Relaxed structures from a DFT study of the D023 Al3Zr(114) / 2.6 O atoms per nm² / D023 Al3Zr(114) junction

They can include metastable forms and reference structures, such as a clean host or a free molecule. Learned potentials proposed many of the starting structures, and made any amorphous part.

One of the parted halves (60 Al, 2 O and 20 Zr atoms), relaxed in r2SCAN with the first 32 atoms held:
82
Lattice="10.6865 0 0 2.9968 10.9143 0 0 0 35" pbc="T T F"
Zr 5.357 1.466 25.541
Zr 6.856 6.923 25.541
Al 10.246 0.124 25.595
Al 2.411 0.808 25.6
Al 8.129 2.172 25.6
Al 3.16 3.537 25.6
Al 6.012 4.221 25.605
Al 8.878 4.901 25.6
Al 11.744 5.581 25.595
Al 3.91 6.265 25.6
Al 9.627 7.629 25.6
Al 4.659 8.994 25.6
Al 7.511 9.678 25.605
Al 10.377 10.358 25.6
Zr 10.901 2.878 25.659
Zr 12.399 8.335 25.659
Zr 7.605 3.783 27.905
Zr 9.103 9.24 27.905
Al 3.91 0.396 27.965
Al 6.762 1.081 27.969
Al 9.627 1.761 27.965
Al 1.807 2.441 27.96
Al 4.659 3.125 27.965
Al 10.377 4.489 27.965
Zr 2.462 5.195 28.024
Al 5.408 5.854 27.965
Al 8.26 6.538 27.969
Al 11.126 7.218 27.965
Al 3.305 7.898 27.96
Al 6.157 8.582 27.965
Al 11.875 9.947 27.965
Zr 3.96 10.653 28.024
O 11.476 7.2 17.649
O 12.182 9.785 17.648
Al 2.839 0.708 18.218
Al 3.578 3.408 18.232
Al 11.358 2.753 18.347
Al 6.392 4.109 18.347
Al 4.395 6.066 18.343
Al 5.185 8.918 18.332
Al 7.912 9.576 18.274
Zr 1.564 5.446 18.514
Al 9.88 7.438 18.502
Al 12.665 8.264 18.497
Al 10.687 10.397 18.501
Zr 3.061 10.898 18.506
Zr 5.641 1.41 18.621
Al 8.515 2.102 18.643
Al 9.252 4.765 18.647
Zr 7.139 6.826 18.644
Zr 3.789 7.77 20.698
Al 4.336 0.257 20.784
Zr 2.32 2.296 20.782
Al 5.073 3.029 20.806
Al 5.826 5.733 20.832
Al 6.604 8.475 20.81
Al 4.54 10.502 20.843
Al 7.234 0.962 20.898
Al 10.096 1.638 20.885
Al 10.842 4.355 20.89
Al 3.022 5.034 20.861
Al 8.732 6.398 20.906
Al 11.574 7.052 20.938
Zr 9.424 9.154 20.903
Al 12.344 9.864 20.936
Zr 7.862 3.713 20.987
Zr 4.605 4.606 23.142
Zr 6.11 10.064 23.129
Al 0.908 1.219 23.233
Al 3.735 1.91 23.247
Al 6.605 2.584 23.242
Al 9.516 3.257 23.22
Al 1.654 3.949 23.234
Al 7.357 5.324 23.245
Al 2.409 6.686 23.235
Al 5.229 7.372 23.234
Al 8.117 8.052 23.223
Al 11.005 8.719 23.224
Al 3.156 9.401 23.231
Al 8.863 10.768 23.22
Zr 8.63 0.566 23.328
Zr 10.127 6.026 23.328

One of the parted halves (60 Al and 20 Zr atoms), relaxed in r2SCAN with the first 32 atoms held:
80
Lattice="10.6865 0 0 2.9968 10.9143 0 0 0 35" pbc="T T F"
Zr 3.944 4.786 6.5
Zr 5.442 10.243 6.5
Al 5.217 0.035 6.559
Zr 7.989 0.741 6.619
Al 10.935 1.399 6.559
Al 3.1 2.083 6.564
Al 5.966 2.763 6.559
Al 8.832 3.443 6.555
Al 11.684 4.128 6.559
Al 6.716 5.492 6.559
Zr 9.487 6.198 6.619
Al 12.433 6.856 6.559
Al 4.599 7.54 6.564
Al 7.465 8.22 6.559
Al 10.331 8.901 6.555
Al 13.183 9.585 6.559
Al 9.581 0.303 8.919
Al 1.747 0.987 8.924
Zr 4.693 1.646 8.865
Al 7.465 2.352 8.924
Al 2.496 3.716 8.924
Al 5.348 4.4 8.929
Al 8.214 5.08 8.924
Al 11.08 5.761 8.919
Al 3.245 6.445 8.924
Zr 6.191 7.103 8.865
Al 8.963 7.809 8.924
Al 3.994 9.173 8.924
Al 6.846 9.857 8.929
Al 9.712 10.538 8.924
Zr 10.237 3.058 8.983
Zr 11.735 8.515 8.983
Zr 6.963 3.957 11.198
Zr 8.461 9.414 11.198
Al 3.251 0.576 11.289
Al 6.078 1.266 11.306
Al 8.982 1.936 11.289
Al 1.17 2.613 11.278
Al 3.998 3.302 11.288
Al 9.731 4.664 11.289
Al 4.749 6.032 11.289
Al 7.576 6.723 11.306
Al 10.48 7.393 11.289
Al 2.668 8.07 11.278
Al 5.497 8.759 11.288
Al 11.229 10.121 11.289
Zr 1.799 5.375 11.395
Zr 3.297 10.832 11.395
Al 4.732 0.159 13.631
Zr 7.712 0.817 13.564
Al 5.485 2.904 13.631
Al 8.359 3.573 13.628
Al 6.23 5.615 13.631
Zr 9.209 6.274 13.564
Al 6.984 8.361 13.631
Al 9.858 9.03 13.628
Al 10.503 1.503 13.725
Zr 2.581 2.226 13.741
Al 11.259 4.259 13.725
Al 3.376 4.941 13.7
Al 12.001 6.961 13.725
Zr 4.079 7.683 13.741
Al 12.757 9.715 13.725
Al 4.875 10.398 13.698
Al 7.038 2.501 15.895
Zr 9.951 3.136 15.898
Al 7.77 5.17 15.894
Al 8.537 7.959 15.896
Zr 11.45 8.594 15.898
Al 9.267 10.628 15.893
Zr 4.845 4.538 16.009
Zr 6.343 9.996 16.008
Al 4.315 1.75 16.111
Al 5.816 7.207 16.109
Al 9.19 0.411 16.194
Al 10.689 5.868 16.193
Al 1.31 1.094 16.263
Al 2.068 3.848 16.265
Al 2.808 6.55 16.262
Al 3.566 9.305 16.263

One of the parted halves (60 Al, 3 O and 20 Zr atoms), relaxed in r2SCAN with the first 32 atoms held:
83
Lattice="10.6865 0 0 2.9968 10.9143 0 0 0 35" pbc="T T F"
Zr 5.357 1.466 25.541
Zr 6.856 6.923 25.541
Al 10.246 0.124 25.595
Al 2.411 0.808 25.6
Al 8.129 2.172 25.6
Al 3.16 3.537 25.6
Al 6.012 4.221 25.605
Al 8.878 4.901 25.6
Al 11.744 5.581 25.595
Al 3.91 6.265 25.6
Al 9.627 7.629 25.6
Al 4.659 8.994 25.6
Al 7.511 9.678 25.605
Al 10.377 10.358 25.6
Zr 10.901 2.878 25.659
Zr 12.399 8.335 25.659
Zr 7.605 3.783 27.905
Zr 9.103 9.24 27.905
Al 3.91 0.396 27.965
Al 6.762 1.081 27.969
Al 9.627 1.761 27.965
Al 1.807 2.441 27.96
Al 4.659 3.125 27.965
Al 10.377 4.489 27.965
Zr 2.462 5.195 28.024
Al 5.408 5.854 27.965
Al 8.26 6.538 27.969
Al 11.126 7.218 27.965
Al 3.305 7.898 27.96
Al 6.157 8.582 27.965
Al 11.875 9.947 27.965
Zr 3.96 10.653 28.024
O 1.311 1.318 17.375
O 11.494 7.184 17.65
O 12.203 9.749 17.683
Al 2.893 0.711 18.161
Al 7.907 9.568 18.248
Al 11.349 2.799 18.269
Al 3.637 3.44 18.303
Al 4.392 6.082 18.341
Al 5.174 8.875 18.348
Al 6.4 4.1 18.354
Zr 3.091 10.913 18.399
Zr 1.569 5.433 18.53
Al 9.892 7.425 18.499
Al 12.725 8.216 18.478
Al 10.708 10.383 18.529
Zr 5.639 1.398 18.617
Al 8.506 2.115 18.606
Al 9.263 4.735 18.635
Zr 7.148 6.809 18.643
Zr 3.79 7.76 20.725
Al 4.352 0.261 20.801
Al 10.107 1.649 20.844
Zr 2.337 2.302 20.805
Al 5.087 3.02 20.817
Al 5.826 5.728 20.832
Al 6.598 8.469 20.801
Al 4.539 10.504 20.785
Al 7.257 0.958 20.883
Al 10.84 4.357 20.897
Al 3.028 5.032 20.875
Al 8.731 6.398 20.906
Al 11.575 7.057 20.939
Zr 9.422 9.158 20.897
Zr 7.872 3.708 20.993
Al 12.336 9.85 20.953
Zr 4.609 4.604 23.148
Zr 6.101 10.066 23.112
Al 0.906 1.217 23.22
Al 6.609 2.582 23.244
Al 9.518 3.257 23.225
Al 1.654 3.95 23.238
Al 7.358 5.323 23.248
Al 2.406 6.688 23.24
Al 5.229 7.372 23.239
Al 8.115 8.053 23.221
Al 10.997 8.72 23.228
Al 3.156 9.403 23.232
Al 8.864 10.765 23.221
Zr 8.634 0.567 23.323
Al 3.736 1.91 23.254
Zr 10.123 6.025 23.328

One of the parted halves (60 Al, 2 O and 20 Zr atoms), relaxed in r2SCAN with the first 32 atoms held:
82
Lattice="10.6865 0 0 2.9968 10.9143 0 0 0 35" pbc="T T F"
Zr 3.944 4.786 6.5
Zr 5.442 10.243 6.5
Al 5.217 0.035 6.559
Zr 7.989 0.741 6.619
Al 10.935 1.399 6.559
Al 3.1 2.083 6.564
Al 5.966 2.763 6.559
Al 8.832 3.443 6.555
Al 11.684 4.128 6.559
Al 6.716 5.492 6.559
Zr 9.487 6.198 6.619
Al 12.433 6.856 6.559
Al 4.599 7.54 6.564
Al 7.465 8.22 6.559
Al 10.331 8.901 6.555
Al 13.183 9.585 6.559
Al 9.581 0.303 8.919
Al 1.747 0.987 8.924
Zr 4.693 1.646 8.865
Al 7.465 2.352 8.924
Al 2.496 3.716 8.924
Al 5.348 4.4 8.929
Al 8.214 5.08 8.924
Al 11.08 5.761 8.919
Al 3.245 6.445 8.924
Zr 6.191 7.103 8.865
Al 8.963 7.809 8.924
Al 3.994 9.173 8.924
Al 6.846 9.857 8.929
Al 9.712 10.538 8.924
Zr 10.237 3.058 8.983
Zr 11.735 8.515 8.983
Zr 6.963 3.957 11.195
Zr 8.462 9.414 11.195
Al 3.249 0.575 11.29
Al 6.085 1.265 11.299
Al 8.982 1.938 11.293
Al 1.171 2.61 11.284
Al 3.999 3.298 11.29
Al 9.732 4.67 11.29
Al 4.747 6.032 11.29
Al 7.583 6.722 11.299
Al 10.481 7.395 11.293
Al 2.669 8.067 11.285
Al 5.498 8.755 11.29
Al 11.23 10.127 11.29
Zr 1.797 5.371 11.396
Zr 3.296 10.828 11.396
Al 4.757 0.147 13.58
Zr 7.698 0.832 13.586
Al 5.496 2.9 13.635
Al 8.369 3.584 13.614
Al 6.255 5.604 13.581
Zr 9.197 6.289 13.586
Al 6.995 8.357 13.635
Al 9.867 9.041 13.615
Al 10.498 1.517 13.709
Al 11.27 4.269 13.735
Al 3.372 4.922 13.687
Al 11.996 6.974 13.709
Al 12.769 9.726 13.735
Al 4.871 10.379 13.686
Zr 2.59 2.199 13.765
Zr 4.089 7.656 13.766
Al 7.119 2.577 15.87
Zr 9.949 3.151 15.895
Al 8.617 8.034 15.87
Zr 11.448 8.608 15.895
Zr 4.895 4.666 16.03
Al 7.887 5.199 16.001
Zr 6.394 10.123 16.028
Al 9.386 10.656 16.002
Al 9.188 0.421 16.228
Al 1.234 1.104 16.182
Al 4.338 1.973 16.177
Al 10.686 5.878 16.227
Al 2.732 6.561 16.183
Al 5.837 7.43 16.176
Al 2.078 3.842 16.314
Al 3.577 9.299 16.314
O 4.903 0.399 16.891
O 6.401 5.856 16.891

One of the parted halves (60 Al, 1 O and 20 Zr atoms), relaxed in r2SCAN with the first 32 atoms held:
81
Lattice="10.6865 0 0 2.9968 10.9143 0 0 0 35" pbc="T T F"
Zr 5.357 1.466 25.541
Zr 6.856 6.923 25.541
Al 10.246 0.124 25.595
Al 2.411 0.808 25.6
Al 8.129 2.172 25.6
Al 3.16 3.537 25.6
Al 6.012 4.221 25.605
Al 8.878 4.901 25.6
Al 11.744 5.581 25.595
Al 3.91 6.265 25.6
Al 9.627 7.629 25.6
Al 4.659 8.994 25.6
Al 7.511 9.678 25.605
Al 10.377 10.358 25.6
Zr 10.901 2.878 25.659
Zr 12.399 8.335 25.659
Zr 7.605 3.783 27.905
Zr 9.103 9.24 27.905
Al 3.91 0.396 27.965
Al 6.762 1.081 27.969
Al 9.627 1.761 27.965
Al 1.807 2.441 27.96
Al 4.659 3.125 27.965
Al 10.377 4.489 27.965
Zr 2.462 5.195 28.024
Al 5.408 5.854 27.965
Al 8.26 6.538 27.969
Al 11.126 7.218 27.965
Al 3.305 7.898 27.96
Al 6.157 8.582 27.965
Al 11.875 9.947 27.965
Zr 3.96 10.653 28.024
O 12.2 9.667 17.628
Al 2.826 0.697 18.243
Al 4.326 6.139 18.218
Al 3.593 3.424 18.261
Al 6.389 4.119 18.33
Al 7.916 9.57 18.302
Al 11.303 2.71 18.382
Al 12.72 8.085 18.369
Al 5.186 8.905 18.353
Zr 1.54 5.404 18.505
Al 10.71 10.306 18.503
Zr 3.039 10.824 18.512
Zr 5.646 1.399 18.623
Al 8.515 2.053 18.629
Al 9.307 4.761 18.644
Zr 7.139 6.834 18.632
Al 10.015 7.388 18.636
Al 4.333 0.259 20.789
Zr 2.325 2.304 20.786
Al 5.082 3.021 20.803
Al 3.028 5.05 20.814
Al 5.823 5.725 20.798
Zr 3.816 7.781 20.752
Al 6.603 8.468 20.817
Al 7.243 0.95 20.894
Al 10.104 1.624 20.886
Al 10.852 4.36 20.896
Al 8.722 6.402 20.905
Al 11.597 7.076 20.891
Zr 9.406 9.159 20.933
Al 12.347 9.837 20.936
Al 4.537 10.508 20.852
Zr 7.868 3.706 20.97
Zr 4.603 4.611 23.125
Zr 6.112 10.065 23.135
Al 0.91 1.22 23.236
Al 3.739 1.915 23.247
Al 6.605 2.585 23.235
Al 9.516 3.259 23.217
Al 1.654 3.951 23.232
Al 7.358 5.318 23.239
Al 2.404 6.685 23.233
Al 5.231 7.371 23.238
Al 8.118 8.049 23.231
Al 11.01 8.716 23.224
Al 3.16 9.404 23.235
Al 8.862 10.772 23.228
Zr 8.63 0.568 23.326
Zr 10.13 6.025 23.328
